Relaxed structures from a DFT study of interstitial H near the interface of nitrided SiO2 on the polar faces of 4H-SiC

They can include metastable forms and reference structures, such as a clean host or a free molecule. Learned potentials proposed many of the starting structures, and made any amorphous part.

A periodic cell (C83H4N13O62Si122, net moment 1 μB), relaxed in r2SCAN:
284
Lattice="11.0972 0 0 -0.4268 11.089 0 -0.4669 -0.38 26.8402" pbc="T T T"
C 7.991 0.711 0.544
C 3.275 7.258 0.626
C 2.023 2.069 0.712
C 0.206 7.952 0.685
C 10.129 2.945 0.795
C 6.344 6.518 0.754
N 5.439 9.581 0.832
N 5.005 1.376 0.923
C 1.212 5.061 0.863
N 8.382 8.789 0.886
N 2.424 10.278 0.911
N 10.537 10.979 0.898
N 7.094 3.61 0.97
N 4.194 4.282 0.972
N 9.251 5.826 1.005
Si 7.117 10.015 1.246
Si 9.727 1.142 1.309
Si 6.679 1.903 1.35
Si 5.02 7.871 1.27
Si 2.006 8.564 1.328
Si 10.049 9.294 1.296
Si 1.566 0.338 1.356
Si 3.759 2.584 1.361
Si 0.761 3.336 1.425
Si 8.776 4.139 1.43
Si 5.844 4.779 1.435
Si 2.942 5.5 1.424
Si 8.051 7.081 1.402
Si 4.137 10.744 1.357
Si -0.159 6.255 1.466
H 3.685 8.826 1.961
C 1.577 0.382 3.249
C 9.684 1.138 3.214
C 6.711 1.857 3.242
C 5.018 7.757 3.219
C 1.971 8.495 3.246
C 10.124 9.243 3.21
C 7.132 10.031 3.183
C 3.713 2.593 3.258
C 0.746 3.337 3.292
C 8.831 4.09 3.298
C 5.858 4.825 3.302
C 2.885 5.569 3.29
C -0.119 6.287 3.317
C 7.986 7.058 3.278
C 4.145 10.74 3.254
Si 8.838 10.491 3.845
Si 6.279 0.141 3.877
Si 3.287 0.871 3.891
Si 0.3 1.608 3.886
Si 8.407 2.355 3.889
Si 5.428 3.088 3.898
Si 2.454 3.83 3.911
Si 10.546 4.562 3.922
Si 7.558 5.33 3.921
Si 4.588 6.056 3.909
Si 1.588 6.785 3.91
Si 9.694 7.541 3.905
Si 6.713 8.299 3.863
Si 3.712 9.004 3.864
Si 0.715 9.745 3.877
C 6.278 0.139 5.781
C 3.291 0.875 5.787
C 0.301 1.61 5.778
C 8.413 2.353 5.784
C 5.433 3.094 5.788
C 2.449 3.836 5.795
C 10.549 4.571 5.802
C 7.559 5.326 5.803
C 4.581 6.062 5.795
C 1.59 6.79 5.8
C 9.691 7.539 5.793
C 6.7 8.285 5.772
C 3.713 9.005 5.778
C 0.727 9.74 5.776
C 8.838 10.482 5.754
Si 1.582 0.373 6.399
Si 9.691 1.112 6.393
Si 6.708 1.86 6.415
Si 3.729 2.601 6.41
Si 0.737 3.337 6.407
Si 8.834 4.085 6.406
Si 5.854 4.824 6.421
Si 2.877 5.564 6.416
Si -0.127 6.305 6.411
Si 7.981 7.051 6.418
Si 4.997 7.786 6.416
Si 2.01 8.515 6.421
Si 10.118 9.261 6.411
Si 7.131 10.001 6.406
Si 4.143 10.73 6.411
C 1.586 0.368 8.28
C 9.691 1.107 8.274
C 6.708 1.864 8.306
C 3.734 2.605 8.29
C 0.738 3.339 8.289
C 8.829 4.091 8.28
C 5.85 4.823 8.31
C 2.879 5.564 8.296
C -0.131 6.311 8.288
C 7.983 7.047 8.312
C 4.995 7.779 8.31
C 2.007 8.513 8.321
C 10.12 9.263 8.306
C 7.129 9.997 8.302
C 4.141 10.729 8.31
Si -0.115 -0.103 8.935
Si 7.988 0.631 8.935
Si 4.999 1.368 8.939
Si 2.036 2.082 8.889
Si 10.095 2.84 8.868
Si 7.133 3.595 8.936
Si 4.146 4.329 8.948
Si 1.165 5.097 8.892
Si 9.269 5.807 8.933
Si 6.274 6.549 8.945
Si 8.414 8.775 8.941
Si 5.422 9.498 8.946
Si 3.29 7.282 8.957
Si 0.293 8.024 8.952
Si 2.431 10.238 8.954
C 10.088 2.839 10.719
C -0.108 -0.094 10.842
C 7.99 0.636 10.834
C 4.994 1.369 10.836
C 2.046 2.071 10.752
C 7.14 3.6 10.832
C 1.167 5.109 10.755
C 9.273 5.804 10.837
C 6.277 6.547 10.842
C 8.416 8.782 10.836
C 5.416 9.487 10.849
C 4.148 4.331 10.858
C 3.281 7.273 10.865
C 0.281 8.021 10.862
C 2.425 10.232 10.868
Si 0.734 3.337 11.158
Si 9.711 1.147 11.441
Si 6.701 1.875 11.445
Si 8.867 4.067 11.442
Si 7.991 7.051 11.441
Si 1.591 0.398 11.505
Si 3.706 2.603 11.466
Si 5.867 4.825 11.482
Si 2.846 5.543 11.493
Si -0.119 6.279 11.492
Si 4.988 7.755 11.497
Si 1.986 8.499 11.492
Si 10.12 9.284 11.48
Si 7.121 10.002 11.459
Si 4.142 10.729 11.466
C 0.736 3.331 12.883
C 9.727 1.174 13.341
C 6.686 1.887 13.316
C 8 7.061 13.307
C 7.112 10.012 13.347
C 3.69 2.614 13.377
C 8.902 4.054 13.364
C 5.905 4.835 13.398
C 2.827 5.506 13.433
C -0.127 6.256 13.449
C 4.97 7.726 13.421
C 1.97 8.489 13.378
C 10.114 9.316 13.392
C 4.138 10.715 13.358
C 1.594 0.419 13.499
Si 0.36 1.842 13.907
Si 8.408 2.362 13.933
Si 2.215 3.739 13.898
Si -0.373 4.386 13.909
Si 7.663 5.334 13.931
Si 3.686 8.987 13.936
Si 6.257 0.163 13.953
Si 3.336 0.891 14.014
Si 5.424 3.13 13.995
Si 9.678 7.587 13.964
Si 6.7 8.267 13.978
Si 8.806 10.557 13.952
Si 4.553 5.966 14.061
Si 1.569 6.736 14.088
Si 0.72 9.747 14.078
C 0.737 3.304 15.205
O 7.949 5.458 15.548
H 6.712 8.26 15.46
O 3.64 0.971 15.64
O 8.391 2.195 15.574
O 3.49 8.947 15.562
O 8.557 10.741 15.589
N 6.304 0.411 15.698
O 4.552 5.684 15.704
N 9.505 7.782 15.677
N 5.378 3.106 15.758
N 0.739 9.434 15.828
N 1.634 6.8 15.868
Si 7.926 0.757 16.202
Si 5.06 1.467 16.301
H 0.722 3.278 16.294
Si 2.136 8.442 16.302
Si 8.985 6.327 16.439
Si 5.013 4.498 16.738
O 10.357 5.45 16.705
Si -0.621 8.781 16.707
Si 0.612 6.26 17.18
O 6.125 5.173 17.72
O 0.032 7.688 17.731
O 7.92 0.87 17.782
O 3.916 3.933 17.837
O 8.224 6.777 17.763
O 2.596 8.423 17.83
O 9.759 9.694 17.835
O 4.91 1.519 17.918
Si 6.874 6.352 18.53
O 1.161 5.655 18.605
O 5.952 7.677 18.694
O 0.278 0.655 18.835
Si 3.997 2.591 18.758
O 2.515 1.989 18.97
Si 10.008 10.473 19.226
Si 7.619 0.384 19.284
O 6.024 10.342 19.328
Si 2.467 8.853 19.367
O 2.071 10.421 19.378
Si 1.721 0.741 19.574
Si 5.533 8.838 19.746
O 8.999 -0.246 19.799
O 7.431 5.814 19.942
Si 0.679 6.372 20.021
O 3.944 8.776 20.006
O 7.407 1.732 20.145
O 10.137 6.216 20.11
O 1.431 7.831 20.099
O 4.627 2.808 20.222
O -0.378 9.808 20.563
Si 8.803 5.52 20.75
O 8.923 3.892 20.862
O 6.23 8.448 21.145
O 1.417 0.865 21.176
Si 7.918 2.708 21.345
O 1.182 5.635 21.381
Si 5.126 2.611 21.744
Si 0.209 10.672 21.831
O 6.546 3.379 21.913
O 5.43 1.066 22.154
O 8.579 6.135 22.219
O 7.591 10.429 22.164
O 8.656 1.837 22.499
Si 6.606 9.205 22.506
O 10.525 0.039 22.777
O 3.98 3.116 22.75
O 1.264 9.902 22.794
Si 8.97 0.328 23.004
Si 1.292 5.775 22.982
O 5.309 9.804 23.255
O 2.356 6.918 23.403
Si 5.279 0.233 23.536
O 1.831 4.373 23.548
Si 7.733 6.608 23.49
O 7.341 8.161 23.452
O 6.4 5.702 23.661
O -0.09 6.135 23.73
O 3.72 0.214 23.88
Si 3.184 3.659 24.036
Si 2.031 10.351 24.158
O 8.623 0.013 24.572
O 4.588 7.312 24.683
O 6.141 0.87 24.773
O 4.203 4.676 24.777
Si 5.3 5.858 24.824
O 8.638 6.532 24.806
Si 2.99 7.513 24.754
O 2.557 9.041 24.925
O 1.5 0.13 25.119
O 2.647 2.531 25.065
Si 10.13 6.053 25.09
O -0.057 2.158 25.203
O 8.269 2.373 25.343
Si 7.601 0.87 25.511
O 9.989 4.47 25.454
Si 1.42 1.652 25.677
Si 9.734 2.914 25.817
O 2.514 6.668 26.075
O -0.29 7.15 26.116
O 6.131 5.867 26.203
H 0.79 4.684 26.613

A periodic cell (C83H4N13O62Si122, net moment 1 μB), relaxed in r2SCAN:
284
Lattice="11.0972 0 0 -0.4268 11.089 0 -0.4669 -0.38 26.8402" pbc="T T T"
Si 5.199 7.825 0.312
C 3.336 7.281 0.445
C 8.023 0.652 0.57
C 0.228 7.902 0.633
C 2.065 2.048 0.706
C 10.157 2.884 0.842
C 1.251 5.036 0.845
N 5.46 9.528 0.785
N 5.047 1.341 0.928
N 8.411 8.751 0.898
N 2.493 10.232 0.906
N 10.582 10.938 0.898
N 7.136 3.579 0.984
N 4.242 4.25 0.955
C 6.363 6.514 0.972
N 9.273 5.799 1.054
Si 2.062 8.519 1.243
Si 1.618 0.304 1.344
Si 9.763 1.092 1.335
Si 3.008 5.508 1.347
Si 10.085 9.252 1.287
Si 7.142 9.963 1.269
Si 4.184 10.707 1.342
Si 6.719 1.869 1.363
Si 3.802 2.561 1.359
Si 0.801 3.31 1.429
Si 5.881 4.76 1.419
Si 8.075 7.048 1.43
Si 8.81 4.104 1.46
Si -0.123 6.222 1.461
H 4.999 7.701 2.364
C 1.621 0.353 3.237
C 9.72 1.097 3.232
C 2.936 5.556 3.25
C 2.044 8.464 3.178
C 10.166 9.207 3.205
C 7.156 9.99 3.196
C 4.186 10.694 3.238
C 6.749 1.825 3.253
C 3.754 2.566 3.255
C 0.785 3.311 3.294
C 8.867 4.059 3.321
C 5.891 4.8 3.309
C -0.074 6.263 3.314
C 8.022 7.036 3.313
C 5.024 7.748 3.445
Si 0.766 9.706 3.85
Si 6.311 0.108 3.887
Si 3.329 0.843 3.881
Si 0.341 1.577 3.886
Si 8.444 2.322 3.904
Si 5.466 3.062 3.903
Si 2.496 3.814 3.894
Si 10.587 4.538 3.928
Si 7.59 5.303 3.939
Si 1.639 6.763 3.889
Si 9.735 7.51 3.915
Si 6.754 8.273 3.922
Si 3.727 8.994 3.908
Si 8.874 10.453 3.853
Si 4.615 6.009 3.962
C 6.308 0.109 5.792
C 3.327 0.85 5.782
C 0.337 1.582 5.779
C 8.446 2.324 5.796
C 5.468 3.067 5.795
C 2.483 3.817 5.788
C 10.584 4.546 5.807
C 7.588 5.3 5.821
C 4.609 6.022 5.835
C 1.629 6.769 5.792
C 9.727 7.511 5.802
C 6.739 8.26 5.817
C 3.731 8.991 5.807
C 0.764 9.709 5.761
C 8.869 10.451 5.761
Si 1.618 0.344 6.394
Si 9.725 1.084 6.399
Si 6.74 1.833 6.425
Si 3.76 2.579 6.409
Si 0.772 3.312 6.407
Si 8.867 4.06 6.416
Si 5.886 4.793 6.444
Si 2.905 5.537 6.431
Si -0.088 6.281 6.414
Si 8.018 7.024 6.439
Si 5.024 7.76 6.436
Si 2.035 8.49 6.433
Si 10.154 9.233 6.413
Si 7.164 9.977 6.428
Si 4.171 10.711 6.428
C 1.616 0.343 8.28
C 9.721 1.083 8.281
C 6.737 1.842 8.317
C 3.762 2.583 8.293
C 0.768 3.316 8.292
C 8.86 4.067 8.289
C 5.88 4.798 8.329
C 2.903 5.541 8.308
C -0.101 6.288 8.294
C 8.015 7.023 8.329
C 5.02 7.758 8.327
C 2.031 8.49 8.332
C 10.151 9.24 8.311
C 7.158 9.978 8.319
C 4.169 10.71 8.324
Si -0.085 -0.126 8.941
Si 8.017 0.611 8.947
Si 2.064 2.058 8.893
Si 10.125 2.817 8.874
Si 7.163 3.571 8.949
Si 1.191 5.074 8.902
Si 9.3 5.784 8.944
Si 5.026 1.349 8.95
Si 4.172 4.306 8.958
Si 6.302 6.527 8.957
Si 3.314 7.259 8.969
Si 0.32 8.001 8.962
Si 8.443 8.754 8.951
Si 5.449 9.478 8.96
Si 2.458 10.216 8.964
C 10.113 2.819 10.726
C -0.082 -0.113 10.849
C 8.015 0.619 10.846
C 5.018 1.351 10.847
C 2.07 2.051 10.757
C 7.165 3.581 10.844
C 1.188 5.089 10.763
C 9.298 5.784 10.846
C 8.441 8.764 10.846
C 4.17 4.311 10.867
C 6.299 6.53 10.852
C 3.303 7.255 10.876
C 0.304 8.001 10.873
C 5.439 9.47 10.861
C 2.449 10.213 10.878
Si 0.758 3.317 11.167
Si 8.015 7.032 11.449
Si 1.615 0.379 11.515
Si 9.736 1.128 11.451
Si 6.726 1.858 11.457
Si 3.729 2.584 11.476
Si 8.892 4.048 11.451
Si 5.889 4.806 11.489
Si 2.867 5.524 11.501
Si -0.096 6.26 11.503
Si 5.01 7.738 11.507
Si 2.008 8.48 11.503
Si 10.143 9.266 11.49
Si 7.145 9.985 11.471
Si 4.165 10.711 11.479
C 0.757 3.314 12.892
C 6.706 1.872 13.326
C 8.019 7.045 13.313
C 9.749 1.159 13.351
C 3.71 2.598 13.386
C 8.924 4.039 13.372
C 5.923 4.82 13.402
C 2.843 5.491 13.439
C 4.988 7.713 13.43
C 1.987 8.474 13.39
C 10.132 9.301 13.401
C 7.132 9.997 13.361
C 4.158 10.7 13.373
C 1.615 0.404 13.51
C -0.107 6.24 13.458
Si 0.381 1.826 13.918
Si 8.429 2.348 13.941
Si 2.235 3.724 13.907
Si -0.352 4.371 13.918
Si 7.679 5.318 13.936
Si 6.276 0.149 13.966
Si 3.356 0.876 14.028
Si 5.444 3.117 14.003
Si 9.696 7.571 13.969
Si 6.72 8.25 13.987
Si 3.702 8.971 13.952
Si 8.824 10.544 13.966
Si 4.569 5.953 14.061
Si 1.587 6.722 14.1
Si 0.736 9.733 14.089
C 0.758 3.29 15.214
H 6.731 8.241 15.469
O 8.411 2.188 15.582
O 7.951 5.444 15.554
O 3.497 8.931 15.577
O 8.572 10.737 15.604
N 6.321 0.406 15.711
O 3.661 0.963 15.655
O 4.555 5.677 15.7
N 9.513 7.769 15.678
N 5.395 3.103 15.765
N 0.744 9.423 15.84
N 1.643 6.788 15.883
Si 7.941 0.755 16.216
Si 5.08 1.465 16.314
H 0.744 3.266 16.303
Si 2.141 8.432 16.32
Si 8.985 6.317 16.442
Si 5.018 4.498 16.737
O 10.356 5.44 16.705
Si -0.622 8.77 16.712
Si 0.608 6.249 17.187
O 6.115 5.199 17.713
O 0.036 7.682 17.738
O 7.917 0.891 17.795
O 3.923 3.937 17.836
O 8.223 6.78 17.761
O 9.728 9.663 17.839
O 4.938 1.531 17.933
O 2.591 8.43 17.852
Si 6.862 6.377 18.521
O 1.126 5.643 18.622
O 0.303 0.62 18.75
O 5.966 7.72 18.687
Si 4.005 2.597 18.759
O 2.525 1.981 18.922
Si 10.009 10.476 19.202
Si 7.628 0.427 19.308
Si 2.471 8.848 19.395
O 2.082 10.42 19.424
O 6.035 10.378 19.369
Si 1.72 0.745 19.532
O 9.023 -0.193 19.799
Si 5.546 8.863 19.76
O 7.389 5.824 19.934
Si 0.628 6.381 20.02
O 3.957 8.781 20.02
O 10.078 6.292 20.097
O 1.439 7.81 20.119
O 7.429 1.785 20.163
O 4.598 2.823 20.239
O -0.373 9.832 20.547
Si 8.757 5.593 20.766
O 8.912 3.97 20.926
O 1.355 0.943 21.112
O 6.255 8.466 21.156
Si 7.907 2.771 21.374
O 1.043 5.585 21.379
Si 5.105 2.685 21.766
Si 0.192 10.74 21.795
O 6.527 3.453 21.911
O 7.545 10.519 22.135
O 5.441 1.153 22.198
O 8.491 6.282 22.195
O 8.632 1.899 22.54
Si 6.599 9.271 22.498
O 10.502 0.085 22.744
O 1.291 10.034 22.747
O 3.961 3.225 22.762
Si 8.952 0.374 22.998
Si 0.975 5.774 22.977
O 5.269 9.842 23.216
Si 5.281 0.276 23.547
O 6.251 5.905 23.547
Si 7.649 6.711 23.483
O 1.357 7.271 23.461
O 7.367 8.293 23.496
O 1.95 4.672 23.616
O 3.819 6.992 23.577
O -0.465 5.65 23.678
O 3.726 0.324 23.895
Si 3.21 3.793 24.072
Si 2.046 10.443 24.121
Si 4.926 6.157 24.404
Si 2.568 7.546 24.469
O 8.63 -0.017 24.556
O 6.148 0.82 24.818
O 4.304 4.721 24.85
O 8.453 6.455 24.849
O 2.603 9.107 24.831
O 2.601 2.648 25.043
O 1.512 0.185 25.108
Si 9.942 5.929 25.12
O -0.055 2.195 25.215
O 8.255 2.297 25.394
Si 7.611 0.794 25.539
O 9.806 4.415 25.649
O 5.209 7.208 25.615
Si 1.433 1.703 25.673
Si 9.704 2.84 25.879
O 2.438 6.705 25.881
O -0.379 7.054 26.057
H 0.788 4.662 26.593

A periodic cell (C83H4N13O62Si122, net moment 1 μB), relaxed in r2SCAN:
284
Lattice="11.0972 0 0 -0.4268 11.089 0 -0.4669 -0.38 26.8402" pbc="T T T"
Si 4.854 7.862 0.426
C 7.951 0.693 0.543
C 6.29 6.55 0.559
C 2.007 2.036 0.715
C 0.206 7.925 0.716
C 10.107 2.925 0.799
N 5.348 9.548 0.772
N 4.967 1.362 0.934
C 1.182 5.041 0.902
N 8.339 8.785 0.875
N 10.513 10.957 0.897
N 7.054 3.609 0.954
N 4.136 4.276 0.978
N 9.2 5.822 1.008
N 2.411 10.217 0.951
C 3.256 7.282 1.106
Si 7.053 9.98 1.242
Si 9.696 1.122 1.311
Si 6.644 1.897 1.348
Si 10.018 9.273 1.284
Si 1.544 0.305 1.368
Si 3.723 2.576 1.379
Si 0.737 3.31 1.44
Si 8.741 4.129 1.425
Si 5.79 4.801 1.362
Si 7.978 7.082 1.365
Si 1.957 8.534 1.415
Si 4.094 10.732 1.36
Si 2.904 5.502 1.488
Si -0.202 6.235 1.486
H 4.987 7.711 2.408
C 9.648 1.121 3.217
C 6.675 1.85 3.242
C 10.087 9.226 3.209
C 7.076 10.011 3.182
C 1.543 0.365 3.261
C 3.678 2.58 3.273
C 0.71 3.315 3.308
C 8.794 4.078 3.297
C 5.816 4.846 3.267
C -0.157 6.274 3.335
C 7.926 7.053 3.262
C 1.944 8.501 3.307
C 4.111 10.71 3.254
C 2.842 5.534 3.359
C 4.967 7.764 3.486
Si 8.795 10.475 3.841
Si 6.239 0.132 3.885
Si 3.256 0.856 3.9
Si 0.264 1.59 3.896
Si 8.372 2.344 3.891
Si 5.396 3.093 3.887
Si 2.413 3.805 3.946
Si 10.51 4.546 3.933
Si 7.516 5.325 3.915
Si 1.553 6.774 3.948
Si 9.646 7.525 3.904
Si 6.688 8.294 3.933
Si 3.658 9.011 3.944
Si 0.673 9.734 3.906
Si 4.541 6.024 3.988
C 6.244 0.127 5.792
C 3.261 0.861 5.798
C 0.268 1.595 5.79
C 8.381 2.342 5.788
C 5.404 3.089 5.787
C 2.412 3.815 5.825
C 10.517 4.557 5.813
C 7.523 5.317 5.806
C 1.556 6.779 5.834
C 9.654 7.525 5.798
C 6.683 8.278 5.826
C 3.672 9.004 5.835
C 0.686 9.731 5.801
C 8.8 10.47 5.757
C 4.547 6.034 5.857
Si 1.55 0.362 6.415
Si 9.658 1.1 6.4
Si 6.677 1.852 6.42
Si 3.701 2.589 6.423
Si 0.701 3.321 6.426
Si 8.8 4.075 6.414
Si 5.827 4.808 6.449
Si -0.162 6.292 6.426
Si 7.954 7.037 6.443
Si 10.079 9.248 6.423
Si 7.102 9.995 6.431
Si 4.111 10.725 6.442
Si 2.84 5.544 6.452
Si 4.967 7.773 6.451
Si 1.969 8.506 6.455
C 1.559 0.359 8.295
C 9.662 1.096 8.283
C 6.681 1.856 8.315
C 3.71 2.595 8.304
C 0.708 3.328 8.306
C 8.801 4.08 8.29
C 5.827 4.809 8.334
C 2.848 5.552 8.325
C -0.163 6.299 8.305
C 7.958 7.032 8.334
C 4.967 7.769 8.339
C 1.975 8.504 8.349
C 10.088 9.251 8.319
C 7.101 9.991 8.323
C 4.115 10.724 8.335
Si -0.143 -0.113 8.946
Si 7.961 0.624 8.949
Si 2.01 2.073 8.903
Si 10.068 2.829 8.88
Si 1.135 5.087 8.912
Si 4.974 1.362 8.957
Si 7.109 3.583 8.953
Si 4.12 4.318 8.968
Si 9.242 5.794 8.952
Si 6.249 6.537 8.966
Si 3.261 7.271 8.98
Si 0.262 8.013 8.97
Si 8.385 8.764 8.957
Si 5.395 9.49 8.967
Si 2.404 10.23 8.973
C 10.066 2.829 10.731
C 7.968 0.628 10.846
C 2.025 2.064 10.765
C 7.12 3.59 10.847
C 1.143 5.1 10.773
C -0.13 -0.104 10.853
C 4.973 1.363 10.851
C 4.128 4.322 10.876
C 9.251 5.793 10.854
C 6.255 6.538 10.86
C 3.258 7.265 10.886
C 0.257 8.011 10.879
C 8.393 8.772 10.851
C 5.393 9.479 10.866
C 2.402 10.225 10.883
Si 0.712 3.328 11.172
Si 1.569 0.39 11.518
Si 9.689 1.138 11.452
Si 6.681 1.868 11.459
Si 3.685 2.595 11.482
Si 8.847 4.057 11.457
Si 5.847 4.815 11.498
Si 2.826 5.534 11.511
Si -0.141 6.269 11.509
Si 7.97 7.041 11.458
Si 4.966 7.746 11.514
Si 1.963 8.492 11.505
Si 10.097 9.274 11.493
Si 7.1 9.994 11.472
Si 4.12 10.723 11.479
C 0.719 3.323 12.897
C 9.71 1.165 13.35
C 6.669 1.879 13.326
C 7.983 7.052 13.323
C 3.673 2.608 13.391
C 8.888 4.045 13.375
C 5.891 4.828 13.412
C 4.953 7.72 13.435
C 1.952 8.486 13.388
C 10.096 9.307 13.402
C 7.095 10.004 13.358
C 4.121 10.711 13.367
C 1.576 0.413 13.51
C 2.813 5.499 13.451
C -0.14 6.248 13.464
Si 0.342 1.833 13.92
Si 8.392 2.353 13.941
Si 2.198 3.731 13.913
Si -0.388 4.378 13.923
Si 7.651 5.324 13.946
Si 3.669 8.985 13.944
Si 6.241 0.155 13.96
Si 3.319 0.885 14.024
Si 5.41 3.125 14.006
Si 9.663 7.577 13.974
Si 6.684 8.26 13.993
Si 8.79 10.548 13.959
Si 4.542 5.961 14.076
Si 1.559 6.735 14.098
Si 0.7 9.743 14.087
C 0.72 3.292 15.218
H 6.698 8.255 15.474
O 3.628 0.969 15.649
O 8.378 2.186 15.58
O 7.954 5.439 15.562
O 3.476 8.962 15.568
O 8.546 10.73 15.595
N 6.291 0.402 15.704
O 4.563 5.688 15.72
N 9.499 7.764 15.686
N 5.376 3.103 15.767
N 0.717 9.437 15.836
N 1.641 6.813 15.873
Si 7.914 0.746 16.203
Si 5.052 1.462 16.304
H 0.704 3.267 16.307
Si 2.123 8.46 16.311
Si 8.995 6.306 16.45
O 10.376 5.441 16.715
Si -0.634 8.767 16.714
Si 5.023 4.499 16.751
Si 0.629 6.261 17.181
O 6.133 5.164 17.747
O 0.041 7.685 17.735
O 7.918 0.859 17.779
O 3.914 3.937 17.834
O 8.243 6.752 17.777
O 2.586 8.48 17.837
O 9.715 9.657 17.842
O 4.902 1.51 17.919
O 1.228 5.665 18.586
Si 6.897 6.338 18.556
Si 3.993 2.592 18.746
O 5.986 7.672 18.709
O 0.313 0.604 18.756
O 2.507 2.005 18.956
Si 10.014 10.464 19.204
Si 7.641 0.4 19.291
Si 2.49 8.876 19.384
O 6.059 10.344 19.355
O 2.113 10.447 19.453
Si 1.717 0.753 19.556
O 9.034 -0.198 19.807
Si 5.564 8.836 19.758
O 7.477 5.81 19.967
O 10.197 6.19 20.037
Si 0.733 6.369 20.003
O 3.973 8.776 20.004
O 7.452 1.775 20.115
O 1.463 7.837 20.103
O 4.641 2.805 20.198
O -0.373 9.81 20.546
Si 8.878 5.539 20.742
O 8.98 3.912 20.909
O 1.334 0.927 21.135
O 6.244 8.43 21.157
Si 7.955 2.726 21.34
O 1.223 5.627 21.364
Si 5.185 2.598 21.697
Si 0.193 10.703 21.801
O 6.575 3.409 21.866
O 5.585 1.063 22.076
O 8.771 6.256 22.178
O 7.63 10.378 22.163
O 8.654 1.815 22.491
Si 6.632 9.165 22.523
O 4.031 3.029 22.725
O 1.304 9.965 22.721
O 10.533 0.026 22.796
Si 8.973 0.309 23.003
Si 1.37 5.785 22.962
O 5.352 9.825 23.271
O 2.304 7.027 23.372
Si 5.34 0.28 23.47
O 1.997 4.427 23.526
Si 7.91 6.607 23.48
O 7.358 8.116 23.468
O 6.756 5.488 23.643
O 3.757 0.388 23.683
O -0.006 6.039 23.747
O 4.828 7.066 23.678
Si 3.29 3.625 24.02
Si 2.151 10.441 24.019
Si 3.443 7.667 24.287
O 8.606 -0.004 24.569
Si 5.46 5.8 24.555
O 2.94 9.161 24.588
O 4.389 4.593 24.714
O 6.141 0.902 24.754
O 8.81 6.651 24.806
O 1.641 0.117 25.095
O 2.671 2.557 25.075
Si 10.238 6.03 25.111
O -0.03 2.123 25.211
O 8.289 2.356 25.338
Si 7.595 0.867 25.507
O 9.994 4.454 25.472
Si 1.463 1.634 25.671
Si 9.753 2.89 25.82
O 3.779 7.157 25.79
O 6.199 6.012 26.004
O -0.115 7.079 26.154
H 0.786 4.663 26.653
